Relaxed structures: Mg3AlB8

One point defect at a time was put into Mg3AlB8: Al vacancy; Mg-on-Al antisite. The perfect cell has 48 atoms. Its lattice was held, and the atoms relaxed.

Mg3AlB8 (P6/mmm), relaxed in mBEEF (VASP):
{"group": "P6/mmm", "cell": {"a": 3.042, "c": 13.666}, "sites": [["Al", "1b", 0, 0, 0.5], ["B", "4h", "1/3", "2/3", 0.1273], ["B", "4h", "1/3", "2/3", 0.3852], ["Mg", "1a", 0, 0, 0], ["Mg", "2e", 0, 0, 0.252]]}

A neutral Al vacancy in Mg3AlB8 (P6/mmm), 48-atom cell, relaxed in r2SCAN (VASP):
{"group": "P6/mmm", "cell": {"a": 6.102, "c": 13.684}, "sites": [["Al", "3g", 0, 0.5, 0.5], ["B", "4h", "1/3", "2/3", 0.1282], ["B", "4h", "1/3", "2/3", 0.384], ["B", "12o", 0.1663, 0.3325, 0.3882], ["B", "12o", 0.1666, 0.3331, 0.1288], ["Mg", "1a", 0, 0, 0], ["Mg", "2e", 0, 0, 0.2597], ["Mg", "3f", 0, 0.5, 0], ["Mg", "6i", 0, 0.5, 0.2555]]}

A neutral Al vacancy in Mg3AlB8 (P6/mmm), 48-atom cell, relaxed in PBEsol (VASP):
{"group": "P6/mmm", "cell": {"a": 6.098, "c": 13.667}, "sites": [["Al", "3g", 0, 0.5, 0.5], ["B", "4h", "1/3", "2/3", 0.1282], ["B", "4h", "1/3", "2/3", 0.3841], ["B", "12o", 0.1662, 0.3324, 0.3884], ["B", "12o", 0.1665, 0.3331, 0.1288], ["Mg", "1a", 0, 0, 0], ["Mg", "2e", 0, 0, 0.2595], ["Mg", "3f", 0, 0.5, 0], ["Mg", "6i", 0, 0.5, 0.2556]]}

A neutral Al vacancy in Mg3AlB8 (P6/mmm), 48-atom cell, relaxed in mBEEF (VASP):
{"group": "P6/mmm", "cell": {"a": 6.085, "c": 13.666}, "sites": [["Al", "3g", 0, 0.5, 0.5], ["B", "4h", "1/3", "2/3", 0.1282], ["B", "4h", "1/3", "2/3", 0.3836], ["B", "12o", 0.1664, 0.3327, 0.3884], ["B", "12o", 0.1665, 0.3331, 0.1289], ["Mg", "1a", 0, 0, 0], ["Mg", "2e", 0, 0, 0.2601], ["Mg", "3f", 0, 0.5, 0], ["Mg", "6i", 0, 0.5, 0.2555]]}

A neutral Mg-on-Al antisite in Mg3AlB8 (P6/mmm), 48-atom cell, relaxed in r2SCAN (VASP):
{"group": "P6/mmm", "cell": {"a": 6.102, "c": 13.684}, "sites": [["Al", "3g", 0, 0.5, 0.5], ["B", "4h", "1/3", "2/3", 0.1272], ["B", "4h", "1/3", "2/3", 0.3826], ["B", "12o", 0.1666, 0.3332, 0.1274], ["B", "12o", 0.168, 0.3361, 0.3839], ["Mg", "1a", 0, 0, 0], ["Mg", "1b", 0, 0, 0.5], ["Mg", "2e", 0, 0, 0.2545], ["Mg", "3f", 0, 0.5, 0], ["Mg", "6i", 0, 0.5, 0.253]]}

A neutral Mg-on-Al antisite in Mg3AlB8 (P6/mmm), 48-atom cell, relaxed in PBEsol (VASP):
{"group": "P6/mmm", "cell": {"a": 6.098, "c": 13.667}, "sites": [["Al", "3g", 0, 0.5, 0.5], ["B", "4h", "1/3", "2/3", 0.1272], ["B", "4h", "1/3", "2/3", 0.3829], ["B", "12o", 0.1666, 0.3332, 0.1273], ["B", "12o", 0.1679, 0.3358, 0.3839], ["Mg", "1a", 0, 0, 0], ["Mg", "1b", 0, 0, 0.5], ["Mg", "2e", 0, 0, 0.2543], ["Mg", "3f", 0, 0.5, 0], ["Mg", "6i", 0, 0.5, 0.253]]}

A neutral Mg-on-Al antisite in Mg3AlB8 (P6/mmm), 48-atom cell, relaxed in mBEEF (VASP):
{"group": "P6/mmm", "cell": {"a": 6.085, "c": 13.666}, "sites": [["Al", "3g", 0, 0.5, 0.5], ["B", "4h", "1/3", "2/3", 0.1271], ["B", "4h", "1/3", "2/3", 0.3822], ["B", "12o", 0.1666, 0.3332, 0.1272], ["B", "12o", 0.168, 0.336, 0.3837], ["Mg", "1a", 0, 0, 0], ["Mg", "1b", 0, 0, 0.5], ["Mg", "2e", 0, 0, 0.2537], ["Mg", "3f", 0, 0.5, 0], ["Mg", "6i", 0, 0.5, 0.2523]]}
